Relaxed structures from a DFT study of these cases:
- an O vacancy with added N near the interface of amorphous Al2O3 on amorphous InGaZnO4
- an O vacancy near the interface of amorphous Al2O3 on amorphous InGaZnO4

They can include metastable forms and reference structures, such as a clean host or a free molecule. Learned potentials proposed many of the starting structures, and made any amorphous part.

A periodic cell (Al52Ga20In20NO157Zn20, charge +1), relaxed in r2SCAN:
270
Lattice="11 0 0 0 11 0 0 0 25.6374" pbc="T T T"
O 5.496 6.984 0.113
O 0.234 9.925 0.247
Ga 8.363 3.697 0.321
O 7.505 9.368 0.32
In 2.537 3.894 0.496
Zn 6.925 0.189 0.706
Zn 3.538 0.506 0.679
Ga 5.619 5.095 1.082
O 8.984 5.295 1.087
In 10.939 6.11 1.148
In 3.439 7.462 1.102
O 1.324 7.721 1.136
In 9.395 9.043 1.087
O 5.787 3.147 1.2
O 3.797 5.355 1.332
O 3.065 2.166 1.647
O 9.102 2.62 1.631
O 3.32 9.78 1.597
Zn 0.002 2.862 1.687
O 0.407 0.939 1.755
Zn 1.444 9.699 1.846
O 0.937 4.457 2.169
O 5.79 0.226 2.347
O 9.649 7.495 2.545
O 8.783 10.569 2.469
Ga 5.78 2.042 2.608
O 6.378 5.572 2.767
Zn 8.45 5.781 2.951
O 4.374 7.672 3
Ga 10.355 0.277 3.108
Ga 2.835 1.999 3.449
Zn 8.852 2.841 3.538
O 0.391 9.704 3.501
In 4.284 9.861 3.474
O 1.115 6.708 3.681
O 7.17 2.023 3.807
O 4.591 2.655 3.902
Zn 5.022 4.671 3.979
Ga 1.357 4.862 3.963
Ga 10.768 7.937 3.964
O 2.9 0.328 4.146
O 9.347 4.53 4.247
In 7.398 10.886 4.178
O 1.613 2.99 4.346
Zn 2.949 7.081 4.258
In 6.052 7.312 4.322
O 10.096 1.44 4.504
O 3.23 5.155 4.543
O 6.028 9.368 4.472
O 7.936 6.864 5.004
Zn 1.615 10.14 5.037
O 3.003 8.8 5.085
Ga 5.701 2.401 5.529
O 6.203 4.199 5.498
O 8.786 10.051 5.523
Zn 0.121 2.941 5.665
O 10.665 8.086 5.757
O 0.859 4.904 5.879
O 6.584 0.877 5.957
In 8.302 4.962 5.977
O 5.034 6.793 6.11
In 2.788 4.042 6.386
In 9.786 0.536 6.542
O 4.124 2.318 6.587
In 8.696 8.221 6.627
Zn 0.304 6.52 6.749
O 0.847 10.727 6.722
In 3.881 8.285 6.938
O 9.699 2.637 7.019
Zn 2.72 0.916 7.106
O 1.479 2.523 7.175
O 4.132 10.382 7.309
Zn 5.649 5.391 7.387
O 9.417 6.271 7.392
O 1.759 7.675 7.599
In 6.354 10.806 7.688
O 7.412 4.431 7.794
O 7.022 8.785 7.785
Ga 0.815 9.28 7.903
O 3.995 4.504 8.021
O 8.429 0.405 8.185
In 8.068 2.553 8.521
O 6.058 1.876 8.639
Ga 4.392 2.708 8.557
O 10.107 9.005 8.578
In 0.235 3.052 8.804
Zn 8.523 5.513 9.036
O 4.192 8.311 9.048
O 3.315 1.16 9.109
Ga 3.864 10.205 9.223
O 5.926 6.102 9.272
O 1.944 9.751 9.352
O 10.939 1.089 9.472
O 9.428 3.809 9.646
Zn 2.252 7.583 9.576
In 6.304 8.14 9.659
O 5.688 10.386 9.81
O 1.684 3.901 10.004
Zn 1.633 0.516 10.097
Ga 9.984 7.901 10.117
In 9.339 10.973 10.069
O 8.312 7.07 10.223
Ga 4.693 5.279 10.346
O 4.529 3.414 10.379
O 0.482 6.917 10.365
Zn 6.079 1.277 10.551
O 8.03 1.546 10.595
O 3.2 6.399 10.764
Ga 2.87 3.009 11.19
O 9.757 9.363 11.291
In 1.198 5.327 11.6
O 2.164 1.4 11.678
In 9.172 2.878 11.73
O 3.398 9.361 11.801
O 5.435 5.924 12.018
Zn 7.528 6.297 11.971
Ga 4.229 7.507 11.965
O 5.906 8.478 11.957
O 5.205 1.221 12.237
O 10.956 3.671 12.263
O 8.115 4.557 12.405
Zn 5.012 10.323 12.38
O 2.831 4.23 12.538
O 10.098 1.046 12.703
Ga 0.916 1.271 13.005
Ga 9.803 8.948 13.1
O 8.312 7.756 13.221
Ga 2.295 9.123 13.292
Zn 4.349 4.893 13.428
O 0.551 8.283 13.401
O 3.26 7.367 13.498
O 0.591 5.618 13.64
Ga 5.93 2.039 13.676
O 7.787 2.191 13.749
Ga 6.699 8.442 13.766
O 1.527 10.756 13.869
O 5.87 3.842 14.024
Al 0.063 3.999 14.056
Al 7.747 4.069 14.06
O 6.258 10.195 14.059
O 0.956 2.49 14.334
Al 0.658 6.996 14.638
O 9.497 9.946 14.597
In 9.316 1.077 14.763
O 9.435 3.809 14.843
O 7.472 5.587 15.048
O 3.125 9.254 15.09
O 5.743 7.618 15.225
O 4.128 5.711 15.336
Al 3.65 7.526 15.313
O 5.322 1.457 15.367
O 10.222 7.253 15.611
Al 1.944 10.459 15.599
O 1.982 6.795 15.743
Al 6.191 10.939 15.66
O 3.073 3.41 15.816
Al 5.828 5.703 15.823
Al 8.663 6.502 16.039
Al 1.412 2.526 16.071
O 0.672 4.273 16.069
Al 2.455 5.062 16.072
Al 9.84 8.989 16.072
O 7.831 0.33 16.213
O 2.25 1 16.299
Al 4.604 2.776 16.392
O 8.194 8.251 16.362
O 0.491 9.677 16.353
O 10.535 1.879 16.482
Al 9.828 3.587 16.662
O 5.745 4.115 16.775
O 5.547 9.768 16.801
Al 6.518 8.225 16.927
O 8.08 2.836 17.245
O 8.944 5.166 17.204
O 3.969 7.68 17.294
O 6.645 6.397 17.379
Al 7.28 4.351 17.621
O 2.751 10.185 17.727
Al 7.908 1.175 17.761
O 2.528 5.22 17.849
Al 4.203 9.324 17.847
O 4.3 1.954 17.914
Al 2.646 1.066 18.127
O 1.551 2.586 18.056
Al 1.007 9.594 18.059
Al 2.742 6.884 18.329
O 10.337 3.529 18.497
O 10.19 9.102 18.521
Al 10.894 1.798 18.624
O 1.385 7.963 18.571
O 6.492 0.575 18.652
Al 1.181 4.307 18.652
O 6.738 8.514 18.717
O 0.87 0.201 18.835
O 9.326 0.831 18.751
O 0.149 5.753 18.942
Al 7.214 6.804 19.146
Al 9.471 5.059 19.2
O 7.462 4.761 19.342
O 8.954 6.848 19.322
Al 10.703 7.455 19.269
Al 5.116 1.558 19.456
O 4.561 9.376 19.65
Al 9.498 10.312 19.629
Al 6.393 10.002 19.77
O 3.337 0.932 19.887
O 3.479 6.747 19.942
O 0.465 1.922 20.439
O 1.945 4.234 20.355
O 5.976 6.425 20.388
O 5.939 2.864 20.477
O 8.006 10.187 20.485
Al 0.989 0.199 20.709
Al 4.852 7.796 20.735
Al 6.184 4.67 20.806
O 5.581 0.396 20.881
O 9.751 4.719 20.936
O 2.114 9.754 20.894
Al 3.775 10.537 20.929
O 0.088 7.504 21.007
Al 2.964 5.505 21.084
O 10.458 10.364 21.069
Al 1.319 2.997 21.473
O 6.198 8.819 21.48
Al 6.604 1.702 21.789
O 4.411 4.699 21.797
Al 0.045 5.784 21.779
Al 1.65 8.164 21.783
O 1.792 6.278 22.149
O 3.646 8.103 22.071
Al 7.61 9.647 22.109
O 8.257 2.371 22.233
Al 8.894 4.19 22.398
O 7.185 4.864 22.351
O 1.003 0.478 22.525
O 2.707 2.466 22.52
O 0.418 3.952 22.621
O 3.868 10.937 22.749
Al 10.608 10.258 22.858
O 7.055 0.152 23
Al 4.151 3.374 22.957
O 9.053 9.093 22.987
O 5.593 2.338 23.141
O 9.812 5.926 23.091
Al 2.465 0.854 23.312
O 0.736 8.855 23.277
Al 9.339 7.473 23.726
Al 4.108 8.049 23.732
Al 5.379 10.943 23.696
Al 8.658 1.671 23.843
Al 6.655 5.703 23.816
O 9.993 0.53 24.168
O 9.311 3.518 24.206
O 7.657 7.139 24.176
O 5.39 9.238 24.211
Al 0.099 3.925 24.32
N 5.057 6.538 24.258
O 4.087 3.464 24.721
O 2.785 8.204 24.828
O 2.131 0.528 24.969
Al 6.58 8.242 25.03
Al 0.993 8.438 25.03
Al 5.724 2.596 25.051
O 5.192 0.802 25.247
O 7.507 1.901 25.201
O 6.739 4.514 25.155
O 1.006 5.141 25.196
O 10.255 7.668 25.23
O 0.582 2.578 25.361
Al 0.422 0.748 25.507

A periodic cell (Al52Ga20In20NO157Zn20, charge +2, net moment 1 μB), relaxed in r2SCAN:
270
Lattice="11 0 0 0 11 0 0 0 25.6374" pbc="T T T"
Ga 8.358 3.717 0.283
O 5.578 7.144 0.323
O 7.546 9.463 0.266
O 0.239 9.934 0.259
In 2.559 3.973 0.486
Zn 3.534 0.588 0.718
Zn 6.95 0.231 0.789
O 8.949 5.333 1.028
In 3.57 7.573 1.017
Ga 5.67 5.338 1.056
O 1.408 7.72 1.067
In 9.391 9.087 1.074
O 5.87 3.31 1.235
In 10.948 6.152 1.152
O 3.816 5.432 1.269
O 9.113 2.665 1.616
O 3.332 9.852 1.603
O 3.084 2.259 1.651
Zn 0.016 2.902 1.674
O 0.405 0.978 1.755
Zn 1.458 9.666 1.842
O 0.932 4.501 2.172
O 5.8 0.328 2.406
O 8.749 10.638 2.439
O 9.639 7.531 2.522
Ga 5.8 2.162 2.612
O 6.384 5.661 2.808
Zn 8.432 5.815 2.902
O 4.344 7.742 3.018
Ga 10.333 0.32 3.084
Ga 2.834 2.073 3.454
Zn 8.871 2.909 3.517
O 0.363 9.738 3.473
In 4.261 9.921 3.5
O 1.06 6.755 3.66
O 7.175 2.132 3.832
O 4.585 2.736 3.902
Zn 4.995 4.755 3.957
Ga 1.336 4.916 3.967
Ga 10.722 7.985 3.97
O 2.884 0.402 4.155
O 9.34 4.609 4.228
Zn 2.896 7.154 4.191
In 7.357 10.966 4.161
In 6.039 7.38 4.304
O 1.612 3.05 4.367
O 10.104 1.499 4.476
O 3.206 5.231 4.543
O 6 9.438 4.508
O 7.924 6.947 5.014
Zn 1.579 10.21 5.009
O 2.948 8.858 5.073
Ga 5.695 2.487 5.52
O 6.165 4.293 5.504
O 8.769 10.099 5.462
Zn 0.136 3.009 5.69
O 10.648 8.157 5.765
O 0.85 4.968 5.886
In 8.283 5.039 5.949
O 6.57 0.959 5.952
O 5.035 6.855 6.106
In 2.791 4.13 6.397
In 9.769 0.593 6.46
O 4.118 2.397 6.593
In 8.664 8.279 6.595
Zn 0.276 6.577 6.748
O 0.831 10.8 6.709
In 3.853 8.331 6.898
O 9.722 2.676 7.026
Zn 2.704 0.988 7.083
O 1.491 2.616 7.221
Zn 5.643 5.43 7.348
O 4.115 10.435 7.273
O 9.396 6.33 7.396
O 1.737 7.731 7.584
In 6.323 10.848 7.65
O 7.415 4.449 7.764
O 7.036 8.851 7.797
Ga 0.807 9.341 7.873
O 8.415 0.449 8.096
O 3.992 4.562 8.068
In 8.052 2.569 8.477
Ga 4.378 2.74 8.562
O 10.107 9.077 8.597
O 6.044 1.909 8.655
In 0.203 3.081 8.828
Zn 8.485 5.541 9.017
O 4.177 8.351 9.012
O 3.293 1.198 9.097
O 5.95 6.138 9.243
Ga 3.848 10.254 9.176
O 1.938 9.8 9.334
O 10.928 1.135 9.531
Zn 2.269 7.668 9.552
In 6.289 8.179 9.642
O 9.374 3.812 9.673
O 5.659 10.407 9.784
In 9.345 10.906 9.913
Zn 1.626 0.554 10.112
O 1.594 3.916 10.133
Ga 9.993 7.914 10.109
O 8.325 7.09 10.219
Ga 4.698 5.295 10.278
O 0.514 6.962 10.343
O 4.49 3.438 10.39
Zn 6.072 1.251 10.546
O 8.029 1.443 10.562
O 3.212 6.429 10.727
Ga 2.863 3.017 11.239
O 9.785 9.392 11.273
In 1.36 5.471 11.59
O 2.224 1.374 11.713
In 9.034 2.837 11.689
O 3.378 9.332 11.839
Zn 7.528 6.292 11.947
O 5.906 8.491 11.931
O 5.445 5.919 11.974
Ga 4.251 7.512 11.956
O 5.189 1.223 12.232
O 10.894 3.357 12.369
O 8.162 4.57 12.42
Zn 4.978 10.327 12.383
O 2.824 4.253 12.584
O 10.195 1.154 12.785
Ga 1.043 1.207 13.091
Ga 9.804 8.903 13.052
O 8.302 7.75 13.19
Ga 2.288 9.055 13.329
Zn 4.389 4.913 13.42
O 0.549 8.191 13.354
O 0.419 5.506 13.488
O 3.273 7.283 13.474
Ga 5.913 2.026 13.681
O 7.78 2.152 13.682
Ga 6.692 8.433 13.75
O 1.519 10.668 13.944
O 5.892 3.831 14.005
O 6.237 10.184 14.044
Al 0.083 3.898 14.141
Al 7.76 4.042 14.056
O 1.089 2.462 14.37
O 9.535 9.955 14.523
Al 0.612 6.864 14.553
In 9.292 1.092 14.814
O 9.431 3.678 14.861
O 7.496 5.548 15.041
O 3.117 9.165 15.105
O 5.771 7.586 15.211
Al 3.638 7.45 15.314
O 5.332 1.446 15.383
O 4.159 5.668 15.361
O 10.202 7.184 15.536
O 1.958 6.682 15.625
Al 1.962 10.369 15.7
Al 6.175 10.91 15.65
Al 5.86 5.671 15.835
O 3.103 3.379 15.889
O 0.677 4.242 16.023
Al 9.864 8.941 15.955
Al 1.461 2.485 16.116
Al 2.485 5.026 16.108
Al 8.649 6.468 16.065
O 7.819 0.278 16.212
O 2.274 0.948 16.326
O 8.235 8.248 16.337
O 0.462 9.604 16.408
O 10.573 1.837 16.5
Al 4.62 2.729 16.462
Al 9.831 3.53 16.684
O 5.771 4.08 16.799
O 5.535 9.727 16.777
Al 6.559 8.227 16.908
O 8.095 2.744 17.221
O 8.954 5.101 17.183
O 3.955 7.608 17.298
O 6.71 6.389 17.353
Al 7.323 4.261 17.616
O 2.721 10.097 17.695
Al 7.881 1.098 17.786
Al 4.203 9.263 17.832
O 2.528 5.211 17.883
O 4.292 1.883 17.969
O 1.563 2.566 18.068
Al 0.984 9.524 18.136
Al 2.627 0.998 18.162
Al 2.809 6.845 18.443
O 10.333 3.481 18.498
Al 10.882 1.754 18.599
O 1.411 7.883 18.619
O 6.476 0.503 18.697
O 9.319 0.77 18.748
Al 1.188 4.274 18.683
O 6.808 8.508 18.688
O 10.234 9.055 18.669
O 0.879 0.198 18.815
O 0.141 5.697 18.949
Al 7.234 6.812 19.114
Al 9.475 4.992 19.233
O 7.532 4.622 19.328
O 8.958 6.776 19.319
Al 10.704 7.389 19.299
Al 5.085 1.429 19.512
O 4.582 9.335 19.587
Al 9.457 10.274 19.675
Al 6.36 9.902 19.807
O 3.328 0.795 19.928
O 3.531 6.704 20.074
O 6.029 6.313 20.313
O 0.441 1.92 20.438
O 1.938 4.203 20.376
O 5.968 2.758 20.46
O 7.966 10.178 20.526
Al 0.93 0.208 20.707
Al 6.261 4.563 20.729
O 1.932 9.708 20.77
Al 3.666 10.263 20.867
O 5.564 0.29 20.98
O 9.801 4.667 20.968
O 0.04 7.438 21.044
Al 2.969 5.428 21.134
Al 4.931 7.561 21.064
O 10.387 10.425 21.119
Al 1.303 2.972 21.483
O 6.258 8.726 21.492
Al 6.67 1.62 21.723
O 4.418 4.526 21.722
Al 1.572 8.154 21.741
Al 0.056 5.755 21.842
O 3.593 8.514 21.956
O 8.28 2.334 22.205
O 1.841 6.314 22.165
Al 7.624 9.617 22.155
O 7.227 4.77 22.285
Al 8.908 4.118 22.394
O 1.006 0.452 22.529
O 2.708 2.404 22.5
O 0.495 3.981 22.654
N 5.188 6.551 22.797
Al 4.181 3.249 22.913
Al 10.59 10.256 22.885
O 7.203 0.181 23.049
O 9.074 9.068 23.012
O 3.814 10.829 22.968
O 5.552 2.102 23.114
O 9.792 5.914 23.127
O 0.758 8.872 23.266
Al 2.416 0.874 23.359
Al 3.851 9.067 23.583
Al 5.491 0.221 23.724
Al 6.662 5.724 23.662
Al 8.607 1.592 23.817
Al 9.286 7.452 23.762
O 7.547 7.191 24.129
O 9.993 0.527 24.192
O 9.319 3.511 24.178
O 5.471 9.393 24.189
Al 0.09 3.942 24.337
O 4.116 3.493 24.658
O 2.834 8.371 24.767
O 2.116 0.544 25.011
O 6.633 4.595 25.036
Al 1.003 8.456 25.021
Al 5.739 2.72 25.138
Al 6.534 8.305 25.1
O 7.5 1.994 25.188
O 0.999 5.169 25.198
O 10.248 7.682 25.234
O 5.223 0.909 25.353
O 0.593 2.596 25.357
Al 0.402 0.768 25.533

A periodic cell (Al52Ga20In20NO157Zn20, charge +2, net moment 1 μB), relaxed in r2SCAN:
270
Lattice="11 0 0 0 11 0 0 0 25.6374" pbc="T T T"
Ga 8.346 3.719 0.335
O 7.561 9.451 0.277
O 0.271 9.922 0.253
In 2.561 3.931 0.505
O 5.616 7.092 0.456
Zn 6.991 0.252 0.746
Zn 3.557 0.531 0.703
Ga 5.665 5.244 1.1
O 8.975 5.319 1.089
In 3.534 7.498 1.104
O 1.373 7.722 1.136
In 9.418 9.083 1.081
O 5.834 3.228 1.192
In 10.951 6.133 1.177
O 3.815 5.375 1.337
O 9.113 2.643 1.631
O 3.341 9.794 1.597
O 3.09 2.2 1.651
Zn 0.014 2.882 1.676
O 0.424 0.96 1.755
Zn 1.464 9.667 1.857
O 0.939 4.473 2.188
O 5.806 0.287 2.362
O 8.771 10.629 2.439
O 9.639 7.534 2.546
Ga 5.777 2.117 2.595
O 6.39 5.584 2.843
Zn 8.446 5.815 2.954
Ga 10.35 0.312 3.088
O 4.331 7.696 3.069
Ga 2.83 2.038 3.451
Zn 8.852 2.887 3.53
O 0.376 9.732 3.494
In 4.271 9.885 3.494
O 1.06 6.727 3.699
O 7.158 2.097 3.816
O 4.581 2.701 3.902
Zn 4.985 4.716 3.98
Ga 1.336 4.884 3.982
Ga 10.735 7.979 3.981
O 2.897 0.366 4.147
In 7.364 10.936 4.141
O 9.353 4.568 4.257
Zn 2.888 7.123 4.261
In 6.04 7.339 4.314
O 1.617 3.016 4.378
O 10.102 1.483 4.484
O 6.017 9.401 4.484
O 3.202 5.199 4.574
O 7.931 6.904 5.008
Zn 1.594 10.199 5.023
O 2.955 8.842 5.099
Ga 5.689 2.448 5.516
O 6.164 4.252 5.526
O 8.767 10.075 5.461
Zn 0.126 2.984 5.689
O 10.652 8.141 5.781
O 6.564 0.919 5.939
O 0.845 4.935 5.904
In 8.286 5 5.969
O 5.037 6.832 6.12
In 2.784 4.095 6.413
In 9.764 0.57 6.462
O 4.116 2.368 6.601
In 8.662 8.255 6.591
O 0.828 10.783 6.716
Zn 0.274 6.551 6.751
In 3.862 8.31 6.919
O 9.712 2.658 7.032
Zn 2.703 0.962 7.099
O 1.484 2.584 7.229
O 4.118 10.414 7.29
Zn 5.642 5.401 7.352
O 9.391 6.312 7.403
O 1.737 7.706 7.592
In 6.324 10.827 7.647
O 7.412 4.432 7.784
O 7.028 8.827 7.785
Ga 0.803 9.315 7.868
O 8.412 0.429 8.099
O 3.991 4.539 8.078
In 8.051 2.552 8.485
Ga 4.383 2.719 8.566
O 10.104 9.064 8.602
O 6.045 1.886 8.651
In 0.199 3.07 8.828
Zn 8.482 5.531 9.027
O 4.178 8.332 9.032
O 3.3 1.179 9.11
O 5.948 6.126 9.244
Ga 3.85 10.234 9.194
O 1.933 9.782 9.332
O 10.925 1.129 9.541
Zn 2.257 7.653 9.557
In 6.295 8.166 9.64
O 9.374 3.804 9.678
O 5.67 10.385 9.787
In 9.344 10.9 9.917
Zn 1.625 0.538 10.106
O 1.594 3.912 10.125
Ga 9.987 7.909 10.114
O 8.317 7.087 10.224
Ga 4.689 5.287 10.27
O 4.495 3.428 10.395
O 0.503 6.952 10.354
Zn 6.073 1.231 10.542
O 8.027 1.44 10.561
O 3.202 6.415 10.73
Ga 2.864 3.014 11.23
O 9.774 9.387 11.277
In 1.345 5.455 11.592
O 2.218 1.376 11.703
In 9.024 2.842 11.688
O 3.379 9.337 11.821
Ga 4.246 7.508 11.947
O 5.903 8.486 11.947
O 5.435 5.916 11.971
Zn 7.515 6.299 11.951
O 5.192 1.214 12.228
O 10.877 3.396 12.371
O 8.155 4.58 12.421
Zn 4.982 10.32 12.39
O 2.814 4.242 12.586
O 10.186 1.163 12.761
Ga 1.03 1.219 13.07
Ga 9.795 8.909 13.058
O 8.299 7.75 13.201
Ga 2.282 9.066 13.308
Zn 4.386 4.904 13.407
O 0.542 8.207 13.353
O 0.417 5.523 13.497
O 3.259 7.298 13.463
Ga 5.921 2.023 13.667
O 7.786 2.163 13.672
Ga 6.691 8.44 13.757
O 1.515 10.682 13.918
O 5.888 3.829 14.003
Al 0.065 3.916 14.148
Al 7.752 4.055 14.057
O 6.243 10.19 14.057
O 1.046 2.458 14.365
O 9.521 9.964 14.525
Al 0.603 6.887 14.555
In 9.306 1.104 14.798
O 9.413 3.7 14.872
O 7.489 5.565 15.044
O 3.116 9.187 15.086
O 5.759 7.598 15.215
O 4.148 5.681 15.338
Al 3.635 7.469 15.296
O 5.34 1.453 15.369
O 10.196 7.211 15.544
O 1.952 6.704 15.627
Al 1.962 10.395 15.667
Al 6.188 10.925 15.662
O 3.093 3.383 15.846
Al 5.847 5.691 15.824
O 0.669 4.255 16
Al 9.85 8.967 15.971
Al 1.444 2.495 16.105
Al 2.473 5.026 16.067
Al 8.645 6.488 16.065
O 7.835 0.311 16.208
O 2.269 0.965 16.312
Al 4.62 2.753 16.419
O 8.219 8.263 16.351
O 0.46 9.643 16.379
O 10.555 1.855 16.5
Al 9.811 3.543 16.693
O 5.763 4.101 16.779
O 5.538 9.743 16.793
Al 6.543 8.227 16.921
O 8.951 5.131 17.199
O 8.086 2.792 17.256
O 3.939 7.635 17.272
O 6.69 6.396 17.358
Al 7.296 4.312 17.625
O 2.726 10.13 17.692
Al 7.911 1.132 17.779
O 2.503 5.205 17.836
Al 4.19 9.281 17.83
O 4.308 1.92 17.93
Al 2.644 1.03 18.147
O 1.56 2.578 18.055
Al 0.973 9.567 18.097
Al 2.737 6.856 18.345
O 10.343 3.509 18.5
Al 10.898 1.775 18.632
O 1.383 7.929 18.574
O 10.215 9.09 18.624
O 6.492 0.533 18.653
Al 1.184 4.287 18.682
O 6.748 8.496 18.713
O 0.89 0.204 18.834
O 9.33 0.804 18.767
O 0.152 5.732 18.95
Al 7.224 6.788 19.143
Al 9.48 5.037 19.215
O 7.48 4.727 19.336
O 8.958 6.819 19.32
Al 10.704 7.433 19.293
Al 5.116 1.512 19.476
O 4.557 9.338 19.626
Al 9.482 10.298 19.68
Al 6.386 9.976 19.775
O 3.344 0.881 19.894
O 3.49 6.712 19.942
O 0.464 1.926 20.444
O 1.948 4.212 20.365
O 5.979 6.387 20.365
O 5.959 2.815 20.48
O 7.986 10.159 20.516
Al 0.975 0.207 20.725
Al 4.857 7.767 20.711
Al 6.202 4.625 20.782
O 5.574 0.348 20.887
O 9.787 4.695 20.944
O 2.064 9.756 20.864
Al 3.759 10.467 20.946
O 0.078 7.485 21.029
Al 2.963 5.48 21.084
O 10.439 10.399 21.11
Al 1.321 2.983 21.496
O 6.19 8.763 21.49
Al 6.611 1.649 21.815
O 4.415 4.656 21.757
Al 0.048 5.783 21.819
Al 1.626 8.177 21.773
O 3.612 8.225 21.988
Al 7.59 9.609 22.141
O 8.281 2.315 22.247
O 1.818 6.287 22.152
O 7.242 4.813 22.295
Al 8.926 4.122 22.378
O 1.013 0.486 22.541
O 2.722 2.445 22.52
O 0.437 3.963 22.642
O 3.876 10.894 22.78
Al 4.167 3.35 22.939
Al 10.609 10.262 22.889
O 7.02 0.111 23.017
O 9.057 9.085 23.003
O 5.615 2.347 23.147
O 9.79 5.934 23.107
Al 2.482 0.84 23.324
O 0.756 8.865 23.287
N 5.06 6.478 23.621
Al 4.075 8.117 23.644
Al 6.754 5.664 23.745
Al 9.307 7.475 23.755
Al 5.38 10.896 23.753
Al 8.696 1.688 23.88
O 10.01 0.529 24.201
O 9.326 3.514 24.207
O 7.585 7.168 24.174
O 5.391 9.163 24.248
Al 0.11 3.934 24.343
O 4.105 3.537 24.695
O 2.805 8.103 24.789
O 2.158 0.528 24.983
Al 1.014 8.414 25.034
Al 5.734 2.638 25.052
O 6.736 4.55 25.11
O 7.518 1.93 25.211
O 1.004 5.158 25.215
O 10.255 7.671 25.242
Al 6.573 8.231 25.197
O 5.202 0.824 25.261
O 0.609 2.584 25.363
Al 0.452 0.751 25.521
